Relaxed structures: P-6m2 NbN(10-10) on Fm-3m CaTe(100)

5 cells of NbN(10-10) on 2 of CaTe(100), with [2-423] along [001]; the film is strained by −1.0% and −3.5% in the plane and +1.3% along its normal. The learned potential PET-MAD placed the film on the substrate, for up to three pairs of terminations. DFT then relaxed up to 6 Å on each side of the interface, with the rest of the substrate held and the rest of the film rigid, and the same atoms of each slab alone.

The interface (12 Ca, 25 N, 25 Nb and 12 Te atoms), relaxed in r2SCAN+rVV10:
74
Lattice="4.497 4.497 0 -4.497 4.497 0 0 0 43.2" pbc="T T F"
Te -4.494 4.496 6.721
Te 0.003 4.496 6.721
Ca -2.244 2.248 6.886
Ca -2.244 6.745 6.886
Ca -4.49 4.5 9.926
Ca 0.007 4.5 9.926
Te -2.246 2.25 9.978
Te -2.246 6.747 9.978
Te 0 0 13.132
Ca -2.248 2.248 13.132
Ca 2.248 2.248 13.132
Te 0 4.497 13.132
Ca 0 0 16.311
Te -2.248 2.248 16.311
Te 2.248 2.248 16.311
Ca 0 4.497 16.311
Ca 2.247 2.248 19.426
Te -0.001 4.497 19.5
Te 4.496 4.496 19.506
Ca 2.248 6.745 19.487
Te 2.24 2.25 22.514
Te -2.247 2.25 22.62
Ca 0.001 4.505 22.763
Ca 4.489 4.493 22.795
N -0.401 3.14 25.42
N -3.174 4.056 25.418
N 3.185 4.871 25.413
N 0.409 5.783 25.412
N -2.244 6.709 25.577
Nb 2.253 6.711 25.965
Nb 0.456 1.323 26.135
Nb 1.364 4.016 26.132
Nb -1.355 4.907 26.136
Nb -0.446 7.601 26.131
N -0.895 1.766 27.836
N 0.905 7.158 27.834
N 2.705 3.571 27.879
N 0.005 4.462 27.864
N -2.695 5.353 27.882
Nb 0.902 2.664 28.736
Nb -1.797 3.553 28.716
Nb 1.807 5.371 28.715
Nb -0.892 6.26 28.736
Nb 0.005 8.959 28.732
N -0.445 3.113 30.448
N -3.143 4.012 30.448
N 3.153 4.912 30.448
N 0.455 5.811 30.448
N -2.243 6.711 30.448
Nb 0.454 1.313 31.323
Nb 1.353 4.011 31.323
Nb -1.345 4.911 31.323
Nb 2.253 6.71 31.323
Nb -0.445 7.609 31.323
N -0.897 1.762 33.038
N 2.7 3.56 33.038
N 0.002 4.46 33.038
N -2.696 5.359 33.038
N 0.902 7.158 33.038
Nb 0.903 2.661 33.918
Nb -1.796 3.56 33.918
Nb 1.802 5.359 33.918
Nb -0.896 6.258 33.918
Nb 0.003 8.957 33.918
N -0.448 3.11 35.601
N -3.146 4.009 35.601
N 3.15 4.909 35.601
N 0.451 5.808 35.601
N -2.247 6.707 35.601
Nb 0.453 1.312 36.504
Nb 1.352 4.01 36.504
Nb -1.346 4.91 36.504
Nb 2.252 6.708 36.504
Nb -0.446 7.608 36.504

The strained slab of P-6m2 NbN(10-10) alone (25 N and 25 Nb atoms), relaxed in r2SCAN+rVV10:
50
Lattice="4.497 4.497 0 -4.497 4.497 0 0 0 25.6" pbc="T T F"
N -0.448 3.109 7.282
N -3.146 4.008 7.282
N 3.15 4.907 7.281
N 0.451 5.807 7.282
N -2.246 6.706 7.283
Nb 0.451 1.312 7.915
Nb 1.35 4.01 7.915
Nb -1.348 4.91 7.915
Nb 2.249 6.708 7.915
Nb -0.449 7.608 7.915
N -0.894 1.762 9.682
N 2.703 3.561 9.682
N 0.005 4.46 9.682
N -2.693 5.36 9.681
N 0.904 7.159 9.682
Nb 0.905 2.66 10.547
Nb -1.793 3.56 10.547
Nb 1.804 5.358 10.547
Nb -0.894 6.258 10.547
Nb 0.006 8.956 10.547
N -0.444 3.114 12.264
N -3.142 4.013 12.264
N 3.154 4.913 12.264
N 0.456 5.812 12.264
N -2.242 6.712 12.264
Nb 0.455 1.314 13.139
Nb 1.355 4.012 13.139
Nb -1.344 4.912 13.139
Nb 2.254 6.711 13.139
Nb -0.444 7.61 13.139
N -0.896 1.763 14.853
N 2.701 3.561 14.853
N 0.003 4.461 14.853
N -2.695 5.36 14.853
N 0.903 7.159 14.853
Nb 0.904 2.662 15.733
Nb -1.794 3.561 15.733
Nb 1.803 5.36 15.733
Nb -0.895 6.259 15.733
Nb 0.004 8.958 15.733
N -0.447 3.111 17.417
N -3.145 4.01 17.417
N 3.151 4.91 17.417
N 0.453 5.809 17.417
N -2.246 6.708 17.417
Nb 0.454 1.313 18.319
Nb 1.353 4.011 18.319
Nb -1.345 4.91 18.319
Nb 2.253 6.709 18.319
Nb -0.445 7.609 18.319
